Relaxed surfaces of InGa3Sb3As (Pmn21)

Miller indices refer to the conventional cell with roughly a = 8.6 Å, b = 7.5 Å, c = 7.1 Å. A slab's termination, or an adsorbate's site, needn't be the most stable one. Unless it was free, the lattice is the bulk crystal's, which may come from another functional.

A (010) slab (4 As, 12 Ga, 4 In and 12 Sb atoms), relaxed in r2SCAN:
32
Lattice="7.1131 0 0 0 8.6117 0 0 0 26.8954" pbc="T T F"
Sb 4.388 2.073 6.896
Sb 4.388 6.538 6.896
Ga 6.795 2.027 7.805
Ga 6.795 6.585 7.805
As 1.001 0 8.291
Ga 3.58 0 8.318
Sb 0.877 4.306 8.547
In 3.773 4.306 8.5
In 0.081 0 10.83
Sb 4.363 0 10.862
As 4.545 4.306 11.056
Ga 7.025 4.306 11.062
Ga 3.673 2.249 12.147
Ga 3.673 6.363 12.147
Sb 1.004 2.231 12.25
Sb 1.004 6.38 12.25
Sb 4.561 2.075 14.646
Sb 4.561 6.537 14.646
Ga 0.117 2.057 14.748
Ga 0.117 6.555 14.748
As 0.988 0 15.839
Ga 3.468 0 15.833
Sb 0.807 4.306 16.033
In 3.638 4.306 16.065
Sb 4.433 0 18.349
In 0.216 0 18.396
Ga 0.023 4.306 18.578
As 4.558 4.306 18.604
Ga 3.238 2.279 19.09
Ga 3.238 6.332 19.09
Sb 0.831 2.232 20
Sb 0.831 6.379 20

A (010) slab (4 As, 12 Ga, 4 In and 12 Sb atoms), relaxed in r2SCAN:
32
Lattice="7.1131 0 0 0 8.6117 0 0 0 27.1207" pbc="T T F"
Sb 4.165 0 6.935
As 4.455 4.306 7.219
In 6.778 0 7.741
Ga 6.687 4.306 7.995
Ga 3.774 2.23 8.431
Ga 3.774 6.382 8.431
Sb 1.046 2.248 8.619
Sb 1.046 6.364 8.619
Sb 4.531 2.076 10.992
Sb 4.531 6.536 10.992
Ga 0.084 2.065 11.129
Ga 0.084 6.547 11.129
As 0.985 0 12.186
Ga 3.469 0 12.197
Sb 0.815 4.306 12.424
In 3.645 4.306 12.435
In 0.088 0 14.686
Sb 4.372 0 14.697
As 4.541 4.306 14.934
Ga 7.026 4.306 14.923
Ga 3.641 2.241 15.991
Ga 3.641 6.37 15.991
Sb 0.974 2.23 16.129
Sb 0.974 6.381 16.129
Sb 4.603 2.058 18.502
Sb 4.603 6.554 18.502
Ga 0.217 2.076 18.69
Ga 0.217 6.536 18.69
Ga 3.13 0 19.126
In 3.222 4.306 19.38
As 0.898 0 19.901
Sb 0.609 4.306 20.185

A (100) slab (4 As, 12 Ga, 4 In and 12 Sb atoms), relaxed in r2SCAN with the first 16 atoms held:
32
Lattice="7.1131 0 0 0 7.4882 0 0 0 29.5028" pbc="T T F"
Sb 0.942 2.534 11.491
Ga 3.608 2.464 11.476
Sb 4.499 4.955 11.646
Ga 0.051 5.025 11.66
In 0.036 1.098 13.721
Sb 4.323 1.165 13.721
As 0.938 6.097 13.721
Ga 3.419 6.155 13.721
Ga 0.051 5.025 15.782
Sb 4.499 4.955 15.796
Sb 0.942 2.534 15.951
Ga 3.608 2.464 15.966
Ga 6.976 1.334 18.027
As 4.495 1.392 18.027
Sb 0.766 6.323 18.027
In 3.592 6.39 18.027
Sb 4.465 5.028 6.89
Sb 0.921 2.408 7.059
Ga 6.883 4.634 7.778
Ga 3.374 2.867 7.881
Ga 7.015 1.412 9.318
In 3.64 6.305 9.292
As 4.513 1.359 9.435
Sb 0.796 6.371 9.477
Ga 3.612 2.417 20.113
Sb 0.938 2.568 20.122
Sb 4.502 4.927 20.294
Ga 0.065 5.072 20.288
Ga 3.143 6.559 21.813
In 6.837 0.76 21.885
As 0.891 5.992 22.411
Sb 4.187 1.357 22.497

A (110) slab (4 As, 12 Ga, 4 In and 12 Sb atoms), relaxed in r2SCAN:
32
Lattice="7.1131 0 0 0 11.412 0 0 0 24.5743" pbc="T T F"
Sb 0.696 2.52 6.973
Sb 4.501 11.187 7.389
In 3.356 2.279 7.762
Ga 6.928 0.367 8.167
Sb 0.917 6.6 8.24
Ga 0.026 4.195 8.951
Ga 3.327 6.219 9.113
As 4.602 4.14 9.153
As 0.99 10.448 9.845
Ga 3.488 10.605 9.776
Ga 0.155 8.115 10.282
Sb 4.572 8.215 10.275
Ga 3.684 3.277 11.333
Sb 1.004 3.355 11.273
In 0.112 0.714 11.732
Sb 4.385 0.735 11.78
Sb 0.829 7.428 12.794
In 3.668 7.449 12.843
Ga 0.127 4.885 13.242
Sb 4.56 4.808 13.302
Ga 3.712 0.047 14.292
Sb 1.016 11.36 14.299
As 4.547 9.127 14.729
Ga 7.044 8.97 14.798
As 1.045 4.023 15.422
Ga 6.883 1.944 15.461
Ga 3.583 3.968 15.623
Sb 4.473 1.563 16.334
Ga 3.371 7.795 16.407
In 6.912 5.883 16.812
Sb 0.944 8.388 17.186
Sb 4.252 5.642 17.601

A (210) slab (6 As, 18 Ga, 6 In and 18 Sb atoms), relaxed in r2SCAN:
48
Lattice="7.1131 0 0 0 17.2758 0 0 0 23.242" pbc="T T F"
Sb 0.859 14.149 6.869
Sb 0.61 1.1 7.05
Sb 0.881 5.395 7.014
As 0.887 9.54 7.047
In 3.247 1.207 7.83
Ga 3.12 9.627 7.8
Ga 3.232 14.001 7.82
Ga 3.291 5.313 7.941
In 0.217 11.78 8.299
Ga 0.018 3.305 8.43
Ga 0.242 7.584 8.407
Sb 4.616 7.55 8.357
Sb 4.613 16.122 8.53
Ga 0.232 16.166 8.521
As 4.577 3.346 8.617
Sb 4.448 11.775 8.55
Sb 0.989 3.308 10.905
As 1.01 16.077 10.893
Ga 3.667 3.252 10.958
Sb 0.835 7.619 11.022
Sb 1.008 11.868 11.028
Ga 3.496 16.122 10.98
In 3.672 7.687 11.076
Ga 3.678 11.799 11.141
Ga 0.121 14.115 12.101
In 0.116 0.951 12.166
Sb 4.391 1.018 12.22
Sb 4.564 14.046 12.214
Sb 4.546 5.33 12.337
Ga 0.11 5.386 12.284
As 4.566 9.837 12.349
Ga 7.053 9.792 12.262
As 1.02 5.291 14.625
Ga 3.789 9.747 14.721
Sb 1.056 9.791 14.712
Sb 0.892 14.139 14.692
Ga 3.798 1.054 14.835
Ga 3.575 5.333 14.812
Sb 1.06 1.087 14.885
In 3.774 14.134 14.943
Ga 6.847 3.325 15.301
In 6.804 7.431 15.412
Ga 6.789 11.912 15.422
Ga 6.676 16.286 15.442
Sb 4.438 3.243 16.228
Sb 4.167 7.538 16.192
As 4.444 16.373 16.195
Sb 4.416 11.764 16.373

A (230) slab (10 As, 30 Ga, 10 In and 30 Sb atoms), relaxed in r2SCAN:
80
Lattice="7.1131 0 0 0 29.8621 0 0 0 23.2377" pbc="T T F"
Sb 4.513 4.261 6.953
As 0.962 6.693 7.044
Sb 4.274 26.432 7.045
Sb 0.945 14.477 7.095
Sb 4.498 19.101 7.06
Sb 0.962 29.572 7.073
Sb 0.721 21.857 7.178
As 4.508 11.803 7.282
Ga 3.244 6.382 7.729
In 6.899 27.124 7.675
Ga 6.94 4.72 7.807
Ga 6.793 12.325 7.846
Ga 3.334 28.768 7.779
Ga 3.378 13.857 7.86
Ga 6.925 19.522 7.939
In 3.394 21.506 7.911
In 0.106 7.94 9.22
Sb 1.002 10.628 9.344
Ga 3.68 10.683 9.326
Sb 4.558 15.68 9.348
Ga 3.494 18.12 9.319
Sb 4.58 0.532 9.428
Sb 4.394 8.08 9.372
Ga 0.131 15.585 9.383
As 0.998 17.936 9.369
Ga 0.152 0.457 9.508
In 3.683 3.236 9.47
Ga 7.059 22.982 9.462
Sb 1.019 25.417 9.525
Ga 3.703 25.42 9.452
Sb 0.849 3.063 9.596
As 4.571 23.087 9.649
In 0.11 19.2 11.544
As 1.01 29.145 11.539
Ga 3.502 29.181 11.527
Ga 3.687 6.779 11.622
Ga 0.12 11.726 11.611
Sb 4.554 11.711 11.614
Sb 4.383 19.26 11.575
Sb 0.997 21.876 11.623
Ga 3.677 21.862 11.627
Ga 0.131 26.809 11.616
Sb 4.564 26.762 11.578
As 4.566 4.442 11.698
Ga 7.059 4.406 11.711
Sb 1.008 6.825 11.66
Sb 0.826 14.327 11.663
In 3.667 14.387 11.694
Sb 4.405 0.662 13.642
As 1.014 10.5 13.589
Ga 3.709 3.269 13.73
Sb 4.576 8.17 13.713
In 0.127 0.489 13.767
Sb 1.024 3.193 13.81
Ga 0.146 8.168 13.786
Ga 3.502 10.605 13.776
Ga 7.051 15.467 13.919
As 4.554 15.651 13.869
Sb 1.002 17.908 13.89
Ga 3.687 18.003 13.854
Ga 0.124 22.904 13.911
Sb 4.558 22.959 13.893
Sb 0.837 25.508 13.866
In 3.663 25.647 14.017
In 6.951 12.082 15.327
Ga 3.368 14.065 15.299
Ga 6.934 19.731 15.378
Ga 3.237 21.262 15.392
Ga 3.383 28.868 15.431
Ga 6.89 4.819 15.459
Ga 6.8 27.205 15.509
In 3.342 6.463 15.563
As 0.952 21.785 15.956
Sb 4.277 11.731 16.06
Sb 4.502 19.11 16.142
Sb 4.519 4.015 16.165
Sb 0.718 7.155 16.193
Sb 0.942 14.486 16.177
As 4.518 26.895 16.194
Sb 0.957 29.326 16.285

A (120) slab (6 As, 18 Ga, 6 In and 18 Sb atoms), relaxed in r2SCAN:
48
Lattice="7.1131 0 0 0 18.7808 0 0 0 23.9117" pbc="T T F"
As 4.513 1.395 7.116
Sb 0.961 4.105 7.221
Ga 6.78 1.901 7.736
Sb 4.508 8.747 7.681
Ga 3.388 3.375 7.911
Sb 0.732 11.457 8.106
Sb 4.214 16.134 8.41
Ga 6.936 9.05 8.604
In 3.409 11.046 8.796
Sb 1.067 0.111 9.048
Ga 3.785 18.726 9.006
In 6.83 16.462 9.194
Ga 0.14 4.961 9.612
Sb 4.567 5.06 9.559
As 1.005 7.308 9.849
Ga 3.501 7.49 9.793
Ga 7.068 12.311 10.503
As 4.576 12.466 10.676
Ga 3.701 14.838 10.693
Sb 1.019 14.714 10.921
Ga 0.13 0.889 11.442
Sb 4.56 0.868 11.383
Sb 0.838 3.474 11.757
In 3.681 3.525 11.755
In 0.125 8.322 12.157
Sb 4.395 8.373 12.155
Sb 1.004 10.978 12.529
Ga 3.686 10.957 12.469
Sb 4.576 15.913 12.99
Ga 0.145 15.789 13.218
As 1.019 18.161 13.236
Ga 3.511 18.316 13.409
Ga 7.057 4.357 14.119
As 4.562 4.539 14.063
Ga 3.697 6.885 14.3
Sb 1.011 6.787 14.353
In 3.273 14.165 14.717
Sb 4.624 11.736 14.863
Ga 0.229 11.901 14.906
In 6.965 0.801 15.116
Ga 3.379 2.796 15.307
Sb 0.657 14.494 15.502
Sb 4.288 0.389 15.806
Ga 6.945 8.472 16
Sb 0.952 3.1 16.231
Ga 3.223 9.945 16.176
Sb 4.518 7.741 16.691
As 0.957 10.451 16.796

A (100) slab (8 As, 24 Ga, 8 In and 24 Sb atoms), relaxed in r2SCAN:
64
Lattice="7.1131 0 0 0 14.9763 0 0 0 31.7479" pbc="T T F"
Sb 4.476 12.519 6.919
Sb 0.937 9.877 7.096
Ga 6.871 12.073 7.83
Ga 3.366 10.392 7.94
Sb 0.613 6.198 9.197
As 4.441 1.454 9.262
In 3.743 13.879 9.311
Ga 7.11 8.783 9.354
As 4.572 8.924 9.492
Sb 0.876 13.762 9.525
In 3.269 6.66 9.799
Ga 6.687 1.036 9.879
Ga 3.671 2.359 11.405
Sb 0.996 2.598 11.405
Sb 0.985 9.999 11.498
Sb 4.538 4.9 11.575
Ga 0.105 5.13 11.578
Ga 3.659 9.978 11.58
Sb 4.545 12.467 11.645
Ga 0.101 12.477 11.766
In 0.086 1.138 13.673
Sb 4.367 1.179 13.711
As 0.974 6.082 13.702
Ga 3.458 6.123 13.68
In 0.084 8.574 13.734
Ga 3.468 13.659 13.73
Sb 4.369 8.626 13.771
As 0.987 13.615 13.767
Sb 4.537 4.948 15.778
Ga 0.088 5.023 15.757
Sb 4.542 12.44 15.808
Ga 0.094 12.52 15.805
Sb 0.986 2.536 15.94
Ga 3.651 2.456 15.943
Sb 0.981 10.028 15.97
Ga 3.645 9.953 15.991
Ga 7.024 1.317 18.018
As 4.544 1.361 17.981
Sb 0.812 6.35 17.977
In 3.64 6.403 18.014
As 4.531 8.894 18.046
Sb 0.81 13.798 18.037
Ga 7.014 8.854 18.068
In 3.642 13.839 18.075
Ga 3.658 2.499 19.982
Sb 0.989 2.509 20.103
Ga 0.102 4.998 20.168
Sb 4.541 4.977 20.25
Ga 3.661 9.846 20.17
Sb 0.982 10.076 20.173
Sb 4.552 12.379 20.343
Ga 0.114 12.618 20.343
In 6.825 8.316 21.949
Ga 3.131 13.941 21.868
Sb 4.433 1.214 22.223
As 1.016 6.052 22.255
In 0.186 1.098 22.437
Ga 3.553 6.194 22.394
As 0.884 13.522 22.486
Sb 4.17 8.778 22.551
Ga 6.923 4.585 23.808
Ga 3.315 2.903 23.918
Sb 4.494 5.099 24.652
Sb 0.92 2.458 24.829
